Relaxed structures from a DFT study of Ni(iPr-amd)2 adsorbed on Al/Ni-terminated NiAl(110) precovered with 8.5 H per nm²

They can include metastable forms and reference structures, such as a clean host or a free molecule. Learned potentials proposed many of the starting structures, and made any amorphous part.

A slab (Al56C16H48N4Ni57), relaxed in rev-vdW-DF2 with the first 56 atoms held:
181
Lattice="14.112 0 0 -4.704 11.6418 0 0 0 27.5" pbc="T T F"
Ni 0 0 6
Ni 7.056 0 6
Al 4.704 0.832 6
Al 11.76 0.832 6
Ni 2.352 1.663 6
Ni 9.408 1.663 6
Al 0 2.495 6
Al 7.056 2.495 6
Ni 4.704 3.326 6
Ni 11.76 3.326 6
Al 2.352 4.158 6
Al 9.408 4.158 6
Ni 0 4.989 6
Ni 7.056 4.989 6
Al -2.352 5.821 6
Al 4.704 5.821 6
Ni 2.352 6.652 6
Ni 9.408 6.652 6
Al 0 7.484 6
Al 7.056 7.484 6
Ni -2.352 8.316 6
Ni 4.704 8.316 6
Al 2.352 9.147 6
Al 9.408 9.147 6
Ni 0 9.979 6
Ni 7.056 9.979 6
Al -2.352 10.81 6
Al 4.704 10.81 6
Ni 3.528 0 8.037
Ni 10.584 0 8.037
Al 1.176 0.832 8.037
Al 8.232 0.832 8.037
Ni 5.88 1.663 8.037
Ni 12.936 1.663 8.037
Al 3.528 2.495 8.037
Al 10.584 2.495 8.037
Ni 1.176 3.326 8.037
Ni 8.232 3.326 8.037
Al -1.176 4.158 8.037
Al 5.88 4.158 8.037
Ni 3.528 4.989 8.037
Ni 10.584 4.989 8.037
Al 1.176 5.821 8.037
Al 8.232 5.821 8.037
Ni -1.176 6.652 8.037
Ni 5.88 6.652 8.037
Al 3.528 7.484 8.037
Al 10.584 7.484 8.037
Ni 1.176 8.316 8.037
Ni 8.232 8.316 8.037
Al -1.176 9.147 8.037
Al 5.88 9.147 8.037
Ni -3.528 9.979 8.037
Ni 3.528 9.979 8.037
Al 1.176 10.81 8.037
Al 8.232 10.81 8.037
Al 4.715 0.82 10.044
Al 0.001 2.512 10.03
Al 2.355 4.156 10.047
Al 4.704 5.817 10.046
Al 11.761 5.803 10.041
Al 0.003 7.488 10.041
Al 7.059 7.486 10.049
Al 9.411 9.148 10.049
Al 2.351 9.161 10.042
Al 4.697 10.819 10.042
Ni 0.002 0.007 10.09
Al 11.741 0.836 10.058
Ni 2.356 1.662 10.091
Al 7.081 2.492 10.066
Ni 4.707 3.32 10.09
Al 9.404 4.132 10.061
Ni 0.014 5.009 10.088
Ni 7.056 4.993 10.085
Ni 2.355 6.65 10.103
Ni 9.41 6.647 10.1
Ni -2.349 8.31 10.102
Ni 4.705 8.305 10.095
Ni -0.005 9.969 10.092
Ni 7.058 9.981 10.093
Al -2.351 10.805 10.051
Ni 7.107 0.038 10.16
Ni 9.405 1.663 10.243
Ni 11.699 3.284 10.162
Ni 13.002 1.688 12.04
Al 1.189 0.825 12.102
Ni 5.895 1.665 12.073
Al 3.529 2.498 12.09
Ni 1.191 3.337 12.127
Al -1.182 4.159 12.054
Al 5.882 4.155 12.071
Ni 3.519 4.981 12.128
Ni 10.568 4.97 12.089
Al 1.165 5.814 12.096
Al 8.216 5.806 12.07
Ni 5.878 6.641 12.13
Ni -1.167 6.673 12.107
Al 3.541 7.481 12.076
Al 10.59 7.486 12.073
Ni 1.171 8.3 12.114
Ni 8.244 8.325 12.134
Al 5.899 9.14 12.088
Al -1.157 9.156 12.111
Ni -3.531 9.981 12.139
Ni 3.536 9.992 12.084
Al 1.18 10.809 12.075
Al 8.232 10.813 12.078
Ni -1.193 11.636 12.114
Ni 5.779 11.641 12.076
Ni 8.29 3.289 12.154
Al 8.179 0.823 12.746
Al 10.648 2.475 12.654
H 11.859 0.734 12.813
H 4.52 1.09 12.967
H 0.195 2.266 13.019
H 6.898 2.693 12.987
H 9.241 4.42 13.025
H 4.506 6.095 13.034
H 11.551 6.107 12.972
H 0.177 7.226 13.041
H 7.231 7.229 13.017
H 2.561 8.847 12.958
H 9.609 8.866 13.049
H -2.179 10.577 13.043
H 4.835 10.578 13.02
H 2.162 4.417 13.053
H 6.476 11.465 14.493
H 8.918 6.662 14.736
H 2.363 9.884 14.706
H 5.728 4.749 14.84
H -1.844 5.488 14.827
N 8.014 0.842 14.888
H 12.94 1.804 14.874
N 10.946 2.474 14.86
H 0.725 11.583 14.912
H -0.921 3.986 15.032
H 4.673 10.964 15.168
Ni 8.996 2.56 15.343
H 4.526 3.534 15.32
C 11.066 3.793 15.345
H 8.004 11.201 15.342
C 11.749 0.1 15.386
C -1.765 4.568 15.426
H 4.712 1.449 15.507
C 6.858 1.443 15.461
C 12.029 1.599 15.469
C 5.546 0.75 15.642
H 7.673 5.774 15.626
C 5.269 4.248 15.705
N 9.899 4.212 15.727
C 8.61 6.334 15.738
C 2.816 10.065 15.687
C 3.757 11.277 15.679
N 7.176 2.641 15.84
H 3.409 9.17 15.936
H 4.732 5.016 16.284
H 10.649 6.079 16.281
H 8.408 7.239 16.332
H 6.507 11.392 16.277
C 9.712 5.507 16.391
H 2.021 10.152 16.44
H -1.535 4.866 16.461
C 6.33 3.591 16.584
H 5.472 0.317 16.653
C 12.314 1.911 16.948
H 7.026 4.384 16.886
C 8.79 0.019 17.124
H 12.795 2.879 17.123
H 9.445 0.903 17.169
H 12.989 1.137 17.343
H 11.383 1.872 17.536
H 4.584 10.822 17.634
H 7.872 0.254 17.689
H 4.925 2.31 17.695
C 5.76 2.999 17.878
C 9.496 5.264 17.889
H 8.613 4.636 18.072
H 10.365 4.751 18.328
H 6.539 2.467 18.444
H 9.356 6.221 18.412
H 5.383 3.819 18.506

A slab (Al56C16H48N4Ni57), relaxed in rev-vdW-DF2 with the first 56 atoms held:
181
Lattice="14.112 0 0 -4.704 11.6418 0 0 0 27.5" pbc="T T F"
Ni 0 0 6
Ni 7.056 0 6
Al 4.704 0.832 6
Al 11.76 0.832 6
Ni 2.352 1.663 6
Ni 9.408 1.663 6
Al 0 2.495 6
Al 7.056 2.495 6
Ni 4.704 3.326 6
Ni 11.76 3.326 6
Al 2.352 4.158 6
Al 9.408 4.158 6
Ni 0 4.989 6
Ni 7.056 4.989 6
Al -2.352 5.821 6
Al 4.704 5.821 6
Ni 2.352 6.652 6
Ni 9.408 6.652 6
Al 0 7.484 6
Al 7.056 7.484 6
Ni -2.352 8.316 6
Ni 4.704 8.316 6
Al 2.352 9.147 6
Al 9.408 9.147 6
Ni 0 9.979 6
Ni 7.056 9.979 6
Al -2.352 10.81 6
Al 4.704 10.81 6
Ni 3.528 0 8.037
Ni 10.584 0 8.037
Al 1.176 0.832 8.037
Al 8.232 0.832 8.037
Ni 5.88 1.663 8.037
Ni 12.936 1.663 8.037
Al 3.528 2.495 8.037
Al 10.584 2.495 8.037
Ni 1.176 3.326 8.037
Ni 8.232 3.326 8.037
Al -1.176 4.158 8.037
Al 5.88 4.158 8.037
Ni 3.528 4.989 8.037
Ni 10.584 4.989 8.037
Al 1.176 5.821 8.037
Al 8.232 5.821 8.037
Ni -1.176 6.652 8.037
Ni 5.88 6.652 8.037
Al 3.528 7.484 8.037
Al 10.584 7.484 8.037
Ni 1.176 8.316 8.037
Ni 8.232 8.316 8.037
Al -1.176 9.147 8.037
Al 5.88 9.147 8.037
Ni -3.528 9.979 8.037
Ni 3.528 9.979 8.037
Al 1.176 10.81 8.037
Al 8.232 10.81 8.037
Al 4.701 0.822 10.047
Al 2.365 4.168 10.046
Al -2.338 5.794 10.045
Al 4.728 5.814 10.04
Al 0.008 7.497 10.032
Al 2.339 9.17 10.037
Al 4.673 10.807 10.021
Al 11.705 0.813 10.052
Ni 2.346 1.673 10.094
Al 0.005 2.512 10.076
Al 7.082 2.496 10.066
Ni 4.718 3.315 10.093
Al 9.435 4.118 10.068
Ni 0.017 5.003 10.095
Ni 7.094 4.993 10.093
Ni 9.43 6.63 10.096
Ni 2.39 6.668 10.063
Al 7.071 7.475 10.054
Ni -2.355 8.309 10.104
Ni 4.705 8.303 10.08
Al 9.405 9.136 10.052
Ni -0.029 9.979 10.088
Ni 7.036 9.952 10.068
Al -2.369 10.815 10.054
Ni 9.401 11.631 10.065
Ni 7.094 0.06 10.189
Ni 9.383 1.659 10.207
Ni 11.746 3.267 10.194
Ni 12.863 1.565 11.993
Ni 5.716 11.6 12.046
Ni 3.437 0.013 12.123
Al 1.101 0.918 12.106
Ni 5.869 1.685 12.085
Al 3.525 2.505 12.07
Al -1.112 4.095 12.12
Al 5.926 4.157 12.056
Ni 10.618 4.943 12.088
Ni 3.568 5.015 12.112
Al 8.274 5.812 12.088
Al 1.227 5.886 12.061
Ni 5.898 6.638 12.135
Ni -1.151 6.681 12.06
Al 3.554 7.48 12.087
Al 10.601 7.477 12.112
Ni 1.155 8.347 12.098
Ni 8.248 8.334 12.138
Al 5.872 9.121 12.086
Al -1.194 9.168 12.134
Ni -3.552 9.98 12.098
Ni 3.509 9.999 12.059
Al 1.127 10.83 12.08
Al 8.146 10.823 12.067
Ni 8.304 3.281 12.158
Ni 1.268 3.478 12.189
Al 8.151 0.806 12.745
Al 10.646 2.402 12.706
H -2.135 5.582 12.917
H 2.543 8.876 12.923
H 4.494 1.11 12.979
H 6.903 2.693 12.998
H 9.297 4.376 13.02
H 4.916 5.559 13.027
H 0.17 7.245 13.009
H 7.245 7.24 13.011
H 9.181 9.489 13.029
H 4.823 10.547 13.008
H -2.652 11.128 13.021
H 2.676 3.883 13.073
H 13.573 0.854 13.21
H 0.214 3.826 13.355
H 6.625 11.598 14.363
H 2.512 9.709 14.687
H 8.548 6.647 14.85
N 7.982 0.725 14.872
N 10.841 2.515 14.898
H 5.256 4.34 14.877
H 0.773 11.268 14.903
H 12.881 2.009 14.962
H -2.171 5.628 15.009
H 4.758 10.959 15.12
H -1.144 4.193 15.18
C 11.803 0.202 15.324
Ni 8.85 2.482 15.341
H 8.092 11.367 15.331
C 10.853 3.829 15.412
H 4.647 1.057 15.542
C 6.788 1.233 15.456
C 11.969 1.705 15.51
H 4.227 3.028 15.482
H 7.363 5.517 15.517
C 5.541 0.431 15.646
C 12.071 4.69 15.569
C 3.824 11.19 15.645
C 2.984 9.906 15.654
N 7.017 2.45 15.838
C 4.918 3.826 15.786
N 9.648 4.165 15.756
C 8.202 6.175 15.78
H 3.654 9.058 15.867
H 6.513 11.405 16.142
H 4.348 4.553 16.385
C 9.346 5.419 16.45
H 10.239 6.064 16.389
H 7.829 6.976 16.436
H 2.209 9.917 16.434
C 6.104 3.318 16.603
H -1.871 4.952 16.625
H 0.821 11.613 16.648
H 6.712 4.198 16.847
C 12.177 1.965 17.01
H 9.426 0.871 17.141
C 4.134 11.584 17.091
H 12.581 2.957 17.242
H 12.893 1.224 17.397
H 11.235 1.837 17.565
H 4.698 10.779 17.589
H 7.91 0.101 17.664
H 4.956 1.881 17.809
C 5.688 2.689 17.937
C 9.111 5.111 17.934
H 8.279 4.406 18.073
H 10.008 4.657 18.381
H 6.562 2.29 18.474
H 8.879 6.036 18.482
H 5.224 3.462 18.568

A slab (Al56C16H48N4Ni57), relaxed in rev-vdW-DF2 with the first 56 atoms held:
181
Lattice="14.112 0 0 -4.704 11.6418 0 0 0 27.5" pbc="T T F"
Ni 0 0 6
Ni 7.056 0 6
Al 4.704 0.832 6
Al 11.76 0.832 6
Ni 2.352 1.663 6
Ni 9.408 1.663 6
Al 0 2.495 6
Al 7.056 2.495 6
Ni 4.704 3.326 6
Ni 11.76 3.326 6
Al 2.352 4.158 6
Al 9.408 4.158 6
Ni 0 4.989 6
Ni 7.056 4.989 6
Al -2.352 5.821 6
Al 4.704 5.821 6
Ni 2.352 6.652 6
Ni 9.408 6.652 6
Al 0 7.484 6
Al 7.056 7.484 6
Ni -2.352 8.316 6
Ni 4.704 8.316 6
Al 2.352 9.147 6
Al 9.408 9.147 6
Ni 0 9.979 6
Ni 7.056 9.979 6
Al -2.352 10.81 6
Al 4.704 10.81 6
Ni 3.528 0 8.037
Ni 10.584 0 8.037
Al 1.176 0.832 8.037
Al 8.232 0.832 8.037
Ni 5.88 1.663 8.037
Ni 12.936 1.663 8.037
Al 3.528 2.495 8.037
Al 10.584 2.495 8.037
Ni 1.176 3.326 8.037
Ni 8.232 3.326 8.037
Al -1.176 4.158 8.037
Al 5.88 4.158 8.037
Ni 3.528 4.989 8.037
Ni 10.584 4.989 8.037
Al 1.176 5.821 8.037
Al 8.232 5.821 8.037
Ni -1.176 6.652 8.037
Ni 5.88 6.652 8.037
Al 3.528 7.484 8.037
Al 10.584 7.484 8.037
Ni 1.176 8.316 8.037
Ni 8.232 8.316 8.037
Al -1.176 9.147 8.037
Al 5.88 9.147 8.037
Ni -3.528 9.979 8.037
Ni 3.528 9.979 8.037
Al 1.176 10.81 8.037
Al 8.232 10.81 8.037
Al 11.756 0.838 10.049
Al 9.408 4.159 10.05
Al -2.353 5.826 10.049
Ni 7.047 0.005 10.111
Ni 14.103 0.006 10.106
Al 4.698 0.836 10.051
Ni 2.353 1.67 10.105
Ni 9.411 1.668 10.108
Al -0.001 2.499 10.051
Al 7.056 2.498 10.051
Ni 4.705 3.327 10.11
Ni 11.756 3.325 10.109
Al 2.357 4.162 10.055
Ni 0.004 4.992 10.099
Ni 7.054 4.99 10.102
Al 4.702 5.824 10.057
Ni 2.354 6.659 10.109
Ni 9.408 6.658 10.109
Al -0.003 7.49 10.053
Al 7.05 7.487 10.055
Ni -2.361 8.318 10.101
Ni 4.687 8.315 10.098
Al 2.346 9.151 10.052
Al 9.406 9.151 10.053
Ni -0.004 9.986 10.102
Ni 7.058 9.987 10.104
Al -2.358 10.814 10.056
Al 4.699 10.814 10.051
Ni 3.523 0.011 12.124
Ni 10.584 0.014 12.11
Al 1.177 0.842 12.104
Al 8.238 0.841 12.113
Ni 5.882 1.66 12.119
Ni 12.932 1.656 12.122
Al 3.53 2.501 12.119
Al 10.585 2.499 12.135
Ni 1.18 3.338 12.119
Ni 8.232 3.336 12.115
Al -1.178 4.16 12.1
Al 5.879 4.16 12.115
Ni 3.528 4.998 12.133
Ni 10.581 4.995 12.104
Al 1.176 5.83 12.112
Al 8.229 5.828 12.111
Ni 5.878 6.649 12.126
Ni -1.175 6.652 12.109
Al 3.526 7.495 12.127
Al 10.584 7.493 12.122
Ni 1.17 8.328 12.126
Ni 8.23 8.329 12.121
Al 5.863 9.149 12.097
Al -1.191 9.151 12.114
Ni -3.539 9.975 12.134
Ni 3.519 9.976 12.118
Al 1.161 10.811 12.104
Al 8.222 10.817 12.104
H 4.875 0.592 13.034
H 11.94 0.58 13.049
H -0.172 2.737 13.011
H 6.896 2.724 13.026
H 2.521 3.925 13.041
H 9.581 3.921 13.026
H 4.53 6.069 13.044
H 11.591 6.058 13.018
H 0.16 7.254 13.03
H 7.223 7.256 13.033
H 2.17 9.397 13.039
H 9.207 9.411 13.049
H -2.521 11.045 13.032
H 4.54 11.038 13.02
H 6.814 0.049 14.794
H 6.887 9.773 14.835
H 11.938 4.039 15.001
H 9.899 5.517 15.015
H -0.561 4.805 15.082
H -0.152 2.481 15.234
H 6.439 2.642 15.446
H 5.23 9.935 15.447
C -1.301 4.218 15.647
H 9.139 10.771 15.568
H 8.252 5.661 15.666
C 6.229 9.543 15.688
H 0.577 0.676 15.786
H 6.165 8.447 15.78
C 9.319 5.64 15.94
C 1.868 11.55 15.857
H 1.46 10.534 15.978
H 5.78 0.619 16.127
C -0.677 2.909 16.112
H 6.987 4.131 16.237
C 6.968 3.04 16.324
N 9.502 3.177 16.348
C 9.285 11.617 16.256
N 8.689 1.181 16.351
C 8.359 2.475 16.36
H 9.572 6.619 16.379
H -1.62 4.834 16.501
H 3.738 10.807 16.531
C 12.678 0.637 16.583
Ni 10.525 1.579 16.58
N 12.432 1.953 16.578
C 7.829 0.059 16.72
H 1.125 3.889 16.84
C 9.645 4.517 16.932
N 6.849 11.627 16.879
C 6.777 10.176 16.97
H 7.808 9.802 17.108
H 6.39 2.767 17.22
C 0.362 3.184 17.207
H 10.717 4.595 17.152
H -4.349 11.224 17.169
H 0.87 2.265 17.529
H -0.13 3.627 18.087
H 4.928 10.031 18.121
C 7.485 0.082 18.216
H 7.835 4.753 18.174
C 5.984 9.746 18.205
C 8.928 4.692 18.279
H 6.032 8.653 18.326
H 6.808 0.917 18.453
H 2.278 10.79 18.511
H 8.394 0.197 18.823
H 9.266 5.622 18.761
H 9.166 3.854 18.95
H 6.394 10.217 19.11

A slab (Al56C16H48N4Ni57), relaxed in rev-vdW-DF2 with the first 56 atoms held:
181
Lattice="14.112 0 0 -4.704 11.6418 0 0 0 27.5" pbc="T T F"
Ni 0 0 6
Ni 7.056 0 6
Al 4.704 0.832 6
Al 11.76 0.832 6
Ni 2.352 1.663 6
Ni 9.408 1.663 6
Al 0 2.495 6
Al 7.056 2.495 6
Ni 4.704 3.326 6
Ni 11.76 3.326 6
Al 2.352 4.158 6
Al 9.408 4.158 6
Ni 0 4.989 6
Ni 7.056 4.989 6
Al -2.352 5.821 6
Al 4.704 5.821 6
Ni 2.352 6.652 6
Ni 9.408 6.652 6
Al 0 7.484 6
Al 7.056 7.484 6
Ni -2.352 8.316 6
Ni 4.704 8.316 6
Al 2.352 9.147 6
Al 9.408 9.147 6
Ni 0 9.979 6
Ni 7.056 9.979 6
Al -2.352 10.81 6
Al 4.704 10.81 6
Ni 3.528 0 8.037
Ni 10.584 0 8.037
Al 1.176 0.832 8.037
Al 8.232 0.832 8.037
Ni 5.88 1.663 8.037
Ni 12.936 1.663 8.037
Al 3.528 2.495 8.037
Al 10.584 2.495 8.037
Ni 1.176 3.326 8.037
Ni 8.232 3.326 8.037
Al -1.176 4.158 8.037
Al 5.88 4.158 8.037
Ni 3.528 4.989 8.037
Ni 10.584 4.989 8.037
Al 1.176 5.821 8.037
Al 8.232 5.821 8.037
Ni -1.176 6.652 8.037
Ni 5.88 6.652 8.037
Al 3.528 7.484 8.037
Al 10.584 7.484 8.037
Ni 1.176 8.316 8.037
Ni 8.232 8.316 8.037
Al -1.176 9.147 8.037
Al 5.88 9.147 8.037
Ni -3.528 9.979 8.037
Ni 3.528 9.979 8.037
Al 1.176 10.81 8.037
Al 8.232 10.81 8.037
Al 11.756 5.823 10.049
Al 0.003 7.487 10.047
Al 2.35 9.15 10.05
Al 4.699 10.815 10.049
Ni 7.046 0.001 10.104
Ni 14.1 -0.001 10.103
Al 4.701 0.835 10.056
Al 11.759 0.837 10.051
Ni 2.356 1.672 10.107
Ni 9.409 1.67 10.108
Al -0.003 2.498 10.054
Al 7.052 2.497 10.057
Ni 4.694 3.327 10.111
Ni 11.75 3.33 10.107
Al 2.348 4.162 10.055
Al 9.402 4.162 10.053
Ni 0.001 4.995 10.102
Ni 7.056 4.994 10.104
Al 4.703 5.822 10.054
Ni 2.353 6.652 10.108
Ni 9.407 6.655 10.11
Al 7.057 7.487 10.052
Ni -2.355 8.314 10.102
Ni 4.703 8.314 10.098
Al 9.406 9.151 10.053
Ni 0.003 9.987 10.101
Ni 7.061 9.989 10.109
Al -2.357 10.816 10.054
Ni 3.523 0.012 12.135
Ni 10.582 0.013 12.108
Al 1.163 0.832 12.105
Al 8.22 0.833 12.113
Ni 5.873 1.658 12.133
Ni 12.933 1.663 12.125
Al 3.518 2.498 12.117
Al 10.575 2.499 12.112
Ni 1.173 3.336 12.127
Ni 8.232 3.337 12.129
Al -1.175 4.167 12.105
Al 5.882 4.165 12.107
Ni 3.528 4.985 12.133
Ni 10.58 4.983 12.123
Al 1.177 5.825 12.116
Al 8.232 5.828 12.118
Ni -1.177 6.658 12.097
Ni 5.879 6.657 12.118
Al 3.527 7.484 12.109
Al 10.577 7.486 12.125
Ni 1.18 8.323 12.114
Ni 8.233 8.327 12.115
Al -1.174 9.156 12.094
Al 5.877 9.157 12.098
Ni -3.532 9.971 12.114
Ni 3.521 9.972 12.108
Al 1.172 10.818 12.124
Al 8.234 10.82 12.142
H 11.576 1.085 13.026
H -0.167 2.73 13.035
H 6.891 2.732 13.033
H 2.53 3.906 13.049
H 9.589 3.907 13.05
H 4.532 6.071 13.038
H 11.589 6.073 13.012
H 0.177 7.24 13.014
H 7.231 7.245 13.023
H 2.18 9.383 13.035
H 9.243 9.378 13.043
H -2.189 10.575 13.024
H 4.844 10.615 13.007
H 4.513 1.083 13.053
H -1.685 8.307 14.737
H 6.585 9.316 14.786
H 4.9 8.748 15.018
H 11.351 0.109 15.302
H 1.907 0.765 15.257
H 11.204 4.724 15.276
H 6.164 6.799 15.294
H -0.084 8.876 15.287
H -1.524 10.772 15.431
C 5.873 8.895 15.512
H -1.754 6.026 15.599
C -1.121 8.687 15.602
H 7.08 5.022 15.708
H 0.326 1.352 15.815
H 8.741 4.393 15.791
H 12.363 1.434 15.91
C 1.165 0.695 16.068
C 11.752 5.245 16.076
C 6.384 7.569 16.063
C -1.755 9.958 16.147
C 11.736 0.582 16.215
N -3.209 9.849 16.225
C -3.997 10.914 16.219
C 8.015 5.054 16.283
N 7.827 7.575 16.276
H 5.723 9.637 16.307
N 8.838 10.493 16.307
C 8.548 6.458 16.364
H -1.102 7.893 16.359
Ni 9.39 8.672 16.413
N 9.836 6.779 16.509
H -1.681 4.521 16.557
H 10.882 0.983 16.786
H 1.647 1.07 16.983
C 10.776 5.828 17.102
C 7.81 11.216 17.07
H 4.538 7.202 17.159
H 7.804 4.646 17.285
C 5.624 7.203 17.345
H -0.048 10.404 17.423
H 7.1 10.434 17.378
H 10.187 4.98 17.498
C -1.143 10.326 17.506
H 5.907 6.21 17.72
H -1.527 11.285 17.881
H -2.071 7.355 18.012
H 5.841 7.941 18.133
H 13.673 1.084 18.173
C 11.478 6.46 18.306
H -1.38 9.551 18.251
C 13.04 0.205 18.366
H -1.935 5.746 18.767
H 8.922 11.115 18.943
H 12.197 0.538 18.991
H 10.74 6.766 19.062

A slab (Al56H14Ni56), relaxed in rev-vdW-DF2 with the first 56 atoms held:
126
Lattice="14.112 0 0 -4.704 11.6418 0 0 0 27.5" pbc="T T F"
Ni 0 0 6
Ni 7.056 0 6
Al 4.704 0.832 6
Al 11.76 0.832 6
Ni 2.352 1.663 6
Ni 9.408 1.663 6
Al 0 2.495 6
Al 7.056 2.495 6
Ni 4.704 3.326 6
Ni 11.76 3.326 6
Al 2.352 4.158 6
Al 9.408 4.158 6
Ni 0 4.989 6
Ni 7.056 4.989 6
Al -2.352 5.821 6
Al 4.704 5.821 6
Ni 2.352 6.652 6
Ni 9.408 6.652 6
Al 0 7.484 6
Al 7.056 7.484 6
Ni -2.352 8.316 6
Ni 4.704 8.316 6
Al 2.352 9.147 6
Al 9.408 9.147 6
Ni 0 9.979 6
Ni 7.056 9.979 6
Al -2.352 10.81 6
Al 4.704 10.81 6
Ni 3.528 0 8.037
Ni 10.584 0 8.037
Al 1.176 0.832 8.037
Al 8.232 0.832 8.037
Ni 5.88 1.663 8.037
Ni 12.936 1.663 8.037
Al 3.528 2.495 8.037
Al 10.584 2.495 8.037
Ni 1.176 3.326 8.037
Ni 8.232 3.326 8.037
Al -1.176 4.158 8.037
Al 5.88 4.158 8.037
Ni 3.528 4.989 8.037
Ni 10.584 4.989 8.037
Al 1.176 5.821 8.037
Al 8.232 5.821 8.037
Ni -1.176 6.652 8.037
Ni 5.88 6.652 8.037
Al 3.528 7.484 8.037
Al 10.584 7.484 8.037
Ni 1.176 8.316 8.037
Ni 8.232 8.316 8.037
Al -1.176 9.147 8.037
Al 5.88 9.147 8.037
Ni -3.528 9.979 8.037
Ni 3.528 9.979 8.037
Al 1.176 10.81 8.037
Al 8.232 10.81 8.037
Al 2.345 4.155 10.049
Al 4.701 5.818 10.048
Al 11.759 5.813 10.049
Al 0.004 7.482 10.048
Al 7.06 7.482 10.048
Al 9.419 9.142 10.048
Al 4.709 0.83 10.052
Al 11.763 0.826 10.052
Ni 2.352 1.663 10.101
Ni 9.407 1.662 10.11
Al -0.006 2.491 10.052
Al 7.052 2.494 10.051
Ni 4.693 3.331 10.1
Ni 11.746 3.321 10.104
Al 9.403 4.153 10.05
Ni -0.004 4.991 10.108
Ni 7.048 4.994 10.102
Ni 2.353 6.648 10.113
Ni 9.407 6.653 10.106
Ni -2.343 8.311 10.11
Ni 4.714 8.305 10.102
Al 2.361 9.148 10.05
Ni 0.014 9.972 10.107
Ni 7.074 9.968 10.1
Al -2.339 10.806 10.05
Al 4.714 10.807 10.051
Ni -4.695 11.63 10.101
Ni 2.364 11.64 10.105
Ni 3.533 0.003 12.11
Ni 10.589 0.002 12.107
Al 1.18 0.826 12.113
Al 8.237 0.828 12.135
Ni 5.887 1.652 12.107
Ni 12.929 1.659 12.108
Al 3.525 2.496 12.114
Al 10.58 2.492 12.135
Ni 1.171 3.322 12.111
Ni 8.228 3.323 12.109
Al -1.194 4.146 12.117
Al 5.865 4.154 12.107
Ni 3.522 4.981 12.118
Ni 10.573 4.988 12.113
Al 1.163 5.809 12.108
Al 8.222 5.815 12.098
Ni 5.881 6.649 12.113
Ni -1.175 6.654 12.109
Al 3.541 7.482 12.1
Al 10.596 7.484 12.1
Ni 1.187 8.307 12.115
Ni 8.243 8.311 12.118
Al -1.151 9.15 12.116
Al 5.902 9.143 12.107
Ni -3.519 9.983 12.115
Ni 3.543 9.975 12.109
Al 1.192 10.806 12.127
Al 8.245 10.798 12.117
H 11.919 0.608 13.018
H 4.542 1.056 13.02
H 0.156 2.27 13.018
H 6.899 2.708 13.014
H 2.164 4.399 13.032
H 9.23 4.392 13.023
H 4.529 6.067 13.028
H 11.586 6.063 13.021
H 0.175 7.235 13.028
H 7.234 7.231 13.028
H 2.535 8.906 13.021
H 9.591 8.904 13.028
H -2.172 10.579 13.024
H 4.87 10.592 13.014
